Relaxed crystal structures

Mg2SiO4 (Cmc21), relaxed in r2SCAN0:
{"group": "Cmc2_1", "cell": {"a": 2.742, "b": 9.308, "c": 9.303}, "sites": [["Mg", "4a", 0, 0.1094, 0], ["Mg", "4a", 0, 0.3615, 0.1691], ["Si", "4a", 0, 0.3729, 0.8142], ["O", "4a", 0, 0.0065, 0.2531], ["O", "4a", 0, 0.2476, 0.361], ["O", "4a", 0, 0.2945, 0.6421], ["O", "4a", 0, 0.4548, 0.9775]]}

SiO2 (P3221), relaxed in r2SCAN0:
{"group": "P3_221", "cell": {"a": 4.911, "c": 5.401}, "sites": [["Si", "3a", 0.4704, 0, "2/3"], ["O", "6c", 0.4147, 0.2665, 0.7871]]}

SiO2 (Ama2), relaxed in r2SCAN0:
{"group": "Ama2", "cell": {"a": 8.289, "b": 8.778, "c": 4.986}, "sites": [["Si", "8c", 0.0627, 0.1648, 0], ["O", "4a", 0, 0, 0.0918], ["O", "4b", 0.25, 0.1583, 0.9228], ["O", "8c", 0.0384, 0.282, 0.2428]]}

SiB2O5 (C2), relaxed in r2SCAN0:
{"group": "C2", "cell": {"a": 5.758, "b": 7.269, "c": 5.812, "beta": 112.55}, "sites": [["Si", "2b", 0, 0.6362, 0.5], ["B", "4c", 0.0817, 0.92, 0.2294], ["O", "2a", 0, -0.0021, 0], ["O", "4c", 0.2569, 0.0059, 0.4273], ["O", "4c", 0.9807, 0.7589, 0.2631]]}

MgB2O4 (P21), relaxed in r2SCAN0:
{"group": "P2_1", "cell": {"a": 7.035, "b": 7.379, "c": 4.237, "beta": 94.08}, "sites": [["Mg", "2a", 0.4681, 0, 0.2642], ["Mg", "2a", 0.0223, 0.9967, 0.1943], ["B", "2a", 0.1818, 0.84, 0.7292], ["B", "2a", 0.7979, 0.8472, 0.7119], ["B", "2a", 0.7031, 0.6802, 0.2035], ["B", "2a", 0.6804, 0.173, 0.7798], ["O", "2a", 0.2667, 0.1817, 0.4544], ["O", "2a", 0.7111, 0.3153, 0.5462], ["O", "2a", 0.3319, 0.4969, 0.3706], ["O", "2a", 0.2558, 0.9969, 0.9164], ["O", "2a", 0.1824, 0.3122, 0.9492], ["O", "2a", 0.177, 0.6846, 0.9442], ["O", "2a", 0.4964, 0.219, 0.9097], ["O", "2a", 0.9873, 0.8982, 0.6204]]}

MgB2O4 (C2), relaxed in r2SCAN0:
{"group": "C2", "cell": {"a": 9.277, "b": 5.47, "c": 10.673, "beta": 97.3}, "sites": [["Mg", "2a", 0, 0.97, 0], ["Mg", "4c", 0.9589, 0.3071, 0.1989], ["Mg", "4c", 0.8846, 0.9984, 0.397], ["B", "4c", 0.1757, 0.5301, 0.0525], ["B", "4c", 0.7804, 0.7448, 0.1472], ["B", "4c", 0.1323, 0.7447, 0.2522], ["B", "4c", 0.7386, 0.5278, 0.3472], ["B", "4c", 0.5887, 0.033, 0.4531], ["O", "4c", 0.8316, 0.9894, 0.1075], ["O", "4c", 0.1241, 0.2848, 0.092], ["O", "4c", 0.1101, 0.7253, 0.1166], ["O", "4c", 0.8431, 0.5493, 0.0827], ["O", "4c", 0.7886, 0.2879, 0.2999], ["O", "4c", 0.081, 0.987, 0.2986], ["O", "4c", 0.0803, 0.537, 0.3171], ["O", "4c", 0.8007, 0.7242, 0.2823], ["O", "2b", 0, 0.3312, 0.5], ["O", "2b", 0, 0.7353, 0.5], ["O", "4c", 0.7352, 0.0439, 0.5175]]}

MgB2O4 (C2), relaxed in r2SCAN0:
{"group": "C2", "cell": {"a": 9.215, "b": 5.501, "c": 13.264, "beta": 108.1}, "sites": [["Mg", "2a", 0, 0.832, 0], ["Mg", "4c", 0.9985, 0.1173, 0.1663], ["Mg", "4c", 1.0012, 0.3906, 0.3394], ["Mg", "2b", 0, 0.0508, 0.5], ["B", "4c", 0.1837, 0.3985, 0.0387], ["B", "4c", 0.8131, 0.6179, 0.1236], ["B", "4c", 0.1875, 0.6092, 0.2101], ["B", "4c", 0.8146, 0.8255, 0.2922], ["B", "4c", 0.186, 0.8313, 0.373], ["B", "4c", 0.8116, 0.6128, 0.4581], ["O", "4c", 0.8529, 0.8545, 0.0825], ["O", "4c", 0.143, 0.1539, 0.0742], ["O", "4c", 0.1425, 0.6036, 0.0955], ["O", "4c", 0.8678, 0.417, 0.0762], ["O", "4c", 0.8572, 0.0719, 0.2593], ["O", "4c", 0.1458, 0.3732, 0.2511], ["O", "4c", 0.1361, 0.8133, 0.258], ["O", "4c", 0.8585, 0.6209, 0.2379], ["O", "4c", 0.8556, 0.3703, 0.4245], ["O", "4c", 0.143, 0.0722, 0.4091], ["O", "4c", 0.1403, 0.6347, 0.4284], ["O", "4c", 0.8647, 0.8051, 0.4054]]}

Mg2B6O11 (C2), relaxed in r2SCAN0:
{"group": "C2", "cell": {"a": 7.492, "b": 4.181, "c": 9.318, "beta": 90.51}, "sites": [["Mg", "4c", 0.0431, 0.507, 0.3088], ["B", "4c", 0.901, 0.0455, 0.172], ["B", "4c", 0.7391, 0.57, 0.0836], ["B", "4c", 0.8361, 1.0089, 0.4567], ["O", "4c", 0.7777, 0.2141, 0.0641], ["O", "4c", 0.0835, 0.1426, 0.1647], ["O", "4c", 0.8908, 0.7092, 0.1526], ["O", "4c", 0.8355, 0.1581, 0.3109], ["O", "4c", 0.6941, 0.7731, 0.4476], ["O", "2b", 0, 0.8388, 0.5]]}

Mg2B6O11 (C2), relaxed in r2SCAN0:
{"group": "C2", "cell": {"a": 7.324, "b": 4.235, "c": 9.291, "beta": 86.39}, "sites": [["Mg", "4c", 0.0161, 0.418, 0.3174], ["B", "4c", 0.89, -0.0442, 0.1713], ["B", "4c", 0.7373, 0.4849, 0.0851], ["B", "4c", 0.8267, 0.9628, 0.4558], ["O", "4c", 0.7828, 0.131, 0.06], ["O", "4c", 0.0768, 0.0507, 0.1783], ["O", "4c", 0.8894, 0.6237, 0.1475], ["O", "4c", 0.7941, 0.058, 0.306], ["O", "4c", 0.8233, 0.6221, 0.4624], ["O", "2b", 0, 0.0937, 0.5]]}

SiB2O5 (C2), relaxed in r2SCAN0:
{"group": "C2", "cell": {"a": 15.206, "b": 4.129, "c": 4.355, "beta": 89.7}, "sites": [["Si", "4c", 0.062, 0.751, 0.2492], ["B", "4c", 0.2042, 0.4478, 0.9267], ["B", "4c", 0.2039, 0.9431, 0.5753], ["O", "4c", 0.2209, 0.0911, 0.8821], ["O", "4c", 0.2232, 0.5895, 0.6192], ["O", "4c", 0.1235, 0.513, 0.0493], ["O", "4c", 0.1228, 0.9939, 0.4485], ["O", "2a", 0, 0.9295, 0], ["O", "2b", 0, 0.5706, 0.5]]}

SiO2 (C2/c), relaxed in r2SCAN0:
{"group": "C2/c", "cell": {"a": 7.118, "b": 12.34, "c": 7.158, "beta": 120.31}, "sites": [["Si", "8f", 0.1403, 0.1084, 0.0725], ["Si", "8f", 0.507, 0.158, 0.541], ["O", "4a", 0, 0, 0], ["O", "4e", 0.5, 0.1165, 0.75], ["O", "8f", 0.2664, 0.1237, 0.9407], ["O", "8f", 0.3119, 0.1041, 0.3277], ["O", "8f", 0.0168, 0.2119, 0.4771]]}

Si2O(BO3)2 (Cc), relaxed in r2SCAN:
{"group": "Cc", "cell": {"a": 7.551, "b": 11.482, "c": 7.102, "beta": 124.55}, "sites": [["Si", "4a", 0.86, 0.1193, 0.4275], ["Si", "4a", 0.5154, 0.1674, 0.5343], ["B", "4a", 0.104, 0.0958, 0.1293], ["B", "4a", 0.583, 0.163, 0.9636], ["O", "4a", 0.0228, -0.0123, 1.0512], ["O", "4a", 0.5387, 0.1206, 0.7617], ["O", "4a", 0.722, 0.1402, 0.5315], ["O", "4a", 0.3084, 0.1051, 0.3193], ["O", "4a", 0.7065, 0.0963, 0.1546], ["O", "4a", 0.0093, 0.2323, 0.4817], ["O", "4a", 0.9823, 0.192, 0.0182]]}

Al2SiO5 (P-1), relaxed in r2SCAN0:
{"group": "P-1", "cell": {"a": 7.079, "b": 7.801, "c": 5.536, "alpha": 89.99, "beta": 101.12, "gamma": 106}, "sites": [["Al", "2i", 0.3243, 0.704, 0.4579], ["Al", "2i", 0.297, 0.6987, 0.9503], ["Al", "2i", 0.0995, 0.3866, 0.6406], ["Al", "2i", 0.1113, 0.9167, 0.1641], ["Si", "2i", 0.2964, 0.0649, 0.7064], ["Si", "2i", 0.2913, 0.3318, 0.1894], ["O", "2i", 0.1095, 0.1468, 0.1288], ["O", "2i", 0.122, 0.6846, 0.1805], ["O", "2i", 0.2752, 0.4546, 0.9548], ["O", "2i", 0.2833, 0.9353, 0.9353], ["O", "2i", 0.1087, 0.1525, 0.667], ["O", "2i", 0.1212, 0.6308, 0.6391], ["O", "2i", 0.2823, 0.4455, 0.429], ["O", "2i", 0.291, 0.9464, 0.4654], ["O", "2i", 0.501, 0.2751, 0.2446], ["O", "2i", 0.5018, 0.2309, 0.7558]]}

Al2SiO5 (P21), relaxed in r2SCAN0:
{"group": "P2_1", "cell": {"a": 13.357, "b": 7.802, "c": 5.531, "beta": 89.81}, "sites": [["Al", "2a", 0.4108, 0.6229, 0.2509], ["Al", "2a", 0.0865, 0.3756, 0.4976], ["Al", "2a", 0.4, 0.6243, 0.7509], ["Al", "2a", 0.1003, 0.3748, 0.9986], ["Al", "2a", 0.2992, 0.3619, 0.4925], ["Al", "2a", 0.2001, 0.6386, 0.2591], ["Al", "2a", 0.3065, 0.8881, 0.0084], ["Al", "2a", 0.195, 0.1099, 0.7388], ["Si", "2a", 0.3981, 0.9899, 0.5033], ["Si", "2a", 0.104, 0.0087, 0.2419], ["Si", "2a", 0.3958, 0.258, 0.9946], ["Si", "2a", 0.1062, 0.7417, 0.7585], ["O", "2a", 0.3051, 0.1189, 0.9761], ["O", "2a", 0.1975, 0.8793, 0.7726], ["O", "2a", 0.3114, 0.6532, 0.0228], ["O", "2a", 0.1875, 0.3448, 0.7247], ["O", "2a", 0.3878, 0.3851, 0.7628], ["O", "2a", 0.1127, 0.6159, 0.9927], ["O", "2a", 0.3926, 0.8644, 0.737], ["O", "2a", 0.1092, 0.1332, 0.0062], ["O", "2a", 0.3048, 0.1254, 0.5142], ["O", "2a", 0.1974, 0.8749, 0.2342], ["O", "2a", 0.3103, 0.6, 0.4845], ["O", "2a", 0.1875, 0.4, 0.2661], ["O", "2a", 0.3902, 0.375, 0.2349], ["O", "2a", 0.1095, 0.6275, 0.5139], ["O", "2a", 0.3955, 0.8725, 0.2647], ["O", "2a", 0.1054, 0.1229, 0.4854], ["O", "2a", 0.5, 0.1467, 1], ["O", "2a", 0.0014, 0.8525, 0.7563], ["O", "2a", 0.5012, 0.1021, 0.4994], ["O", "2a", -0.0001, 0.8971, 0.2444]]}

MgB2O4 (C2), relaxed in r2SCAN0:
{"group": "C2", "cell": {"a": 9.24, "b": 5.52, "c": 23.817, "beta": 103.3}, "sites": [["Mg", "2a", 0, 0.307, 0], ["Mg", "4c", 0.9792, 0.9714, 0.0907], ["Mg", "4c", 0.9587, 0.3075, 0.1814], ["Mg", "4c", 0.9373, 0.9712, 0.2719], ["Mg", "4c", 0.9216, 0.3107, 0.3627], ["Mg", "4c", 0.8715, 0.9987, 0.4524], ["B", "4c", 0.1824, 0.7473, 0.0234], ["B", "4c", 0.7967, 0.5311, 0.0672], ["B", "4c", 0.1616, 0.5312, 0.1141], ["B", "4c", 0.7758, 0.7473, 0.1578], ["B", "4c", 0.1409, 0.7473, 0.2048], ["B", "4c", 0.7553, 0.5311, 0.2485], ["B", "4c", 0.1203, 0.532, 0.2958], ["B", "4c", 0.7359, 0.7466, 0.3392], ["B", "4c", 0.1015, 0.7468, 0.3869], ["B", "4c", 0.7189, 0.529, 0.4303], ["B", "4c", 0.583, 0.036, 0.4786], ["O", "4c", 0.8452, 0.2892, 0.0492], ["O", "4c", 0.1339, 0.9893, 0.0414], ["O", "4c", 0.127, 0.5518, 0.0523], ["O", "4c", 0.8521, 0.7268, 0.0383], ["O", "4c", 0.8243, 0.9893, 0.1398], ["O", "4c", 0.1131, 0.2891, 0.1321], ["O", "4c", 0.1061, 0.7264, 0.1431], ["O", "4c", 0.8312, 0.5516, 0.129], ["O", "4c", 0.8037, 0.2891, 0.2304], ["O", "4c", 0.0924, 0.9894, 0.2228], ["O", "4c", 0.0854, 0.5525, 0.234], ["O", "4c", 0.8104, 0.7269, 0.2195], ["O", "4c", 0.7831, 0.9898, 0.3213], ["O", "4c", 0.0727, 0.2882, 0.3136], ["O", "4c", 0.0625, 0.7263, 0.3249], ["O", "4c", 0.7903, 0.5512, 0.3101], ["O", "4c", 0.764, 0.2908, 0.4088], ["O", "4c", 0.055, 0.9875, 0.4079], ["O", "4c", 0.0578, 0.5405, 0.4165], ["O", "4c", 0.7725, 0.7252, 0.4008], ["O", "2b", 0, 0.3366, 0.5], ["O", "2b", 0, 0.7374, 0.5], ["O", "4c", 0.7383, 0.0456, 0.5079]]}

Al2SiO5 (Cc), relaxed in r2SCAN0:
{"group": "Cc", "cell": {"a": 5.532, "b": 26.713, "c": 7.803, "beta": 89.79}, "sites": [["Al", "4a", 0.2509, 0.0439, 0.6229], ["Al", "4a", 0.4954, 0.206, 0.3757], ["Al", "4a", 0.7506, 0.0507, 0.624], ["Al", "4a", 0.9962, 0.2005, 0.3745], ["Al", "4a", 0.4897, 0.1002, 0.3613], ["Al", "4a", 0.2554, 0.1498, 0.638], ["Al", "4a", 0.0097, 0.0967, 0.8882], ["Al", "4a", 0.7395, 0.1525, 0.1101], ["Si", "4a", 0.5066, 0.0509, 0.9898], ["Si", "4a", 0.2437, 0.1979, 0.0085], ["Si", "4a", 0.9917, 0.052, 0.2577], ["Si", "4a", 0.7525, 0.1968, 0.7415], ["O", "4a", 0.9758, 0.0975, 0.1187], ["O", "4a", 0.7716, 0.1513, 0.8793], ["O", "4a", 0.0235, 0.0942, 0.6533], ["O", "4a", 0.7242, 0.1562, 0.3448], ["O", "4a", 0.7607, 0.0562, 0.3851], ["O", "4a", 0.9884, 0.1938, 0.6158], ["O", "4a", 0.7391, 0.0539, 0.8636], ["O", "4a", 0.0063, 0.1956, 0.1328], ["O", "4a", 0.5142, 0.0976, 0.1252], ["O", "4a", 0.2334, 0.1513, 0.8746], ["O", "4a", 0.4821, 0.0947, 0.5993], ["O", "4a", 0.2631, 0.1561, 0.3995], ["O", "4a", 0.2327, 0.0546, 0.374], ["O", "4a", 0.5097, 0.1949, 0.6268], ["O", "4a", 0.2668, 0.052, 0.8732], ["O", "4a", 0.4852, 0.197, 0.1233], ["O", "4a", 0.9953, -0.0001, 0.1463], ["O", "4a", 0.7467, 0.2492, 0.8523], ["O", "4a", 0.506, 0.9994, 0.102], ["O", "4a", 0.2467, 0.2499, 0.8969]]}
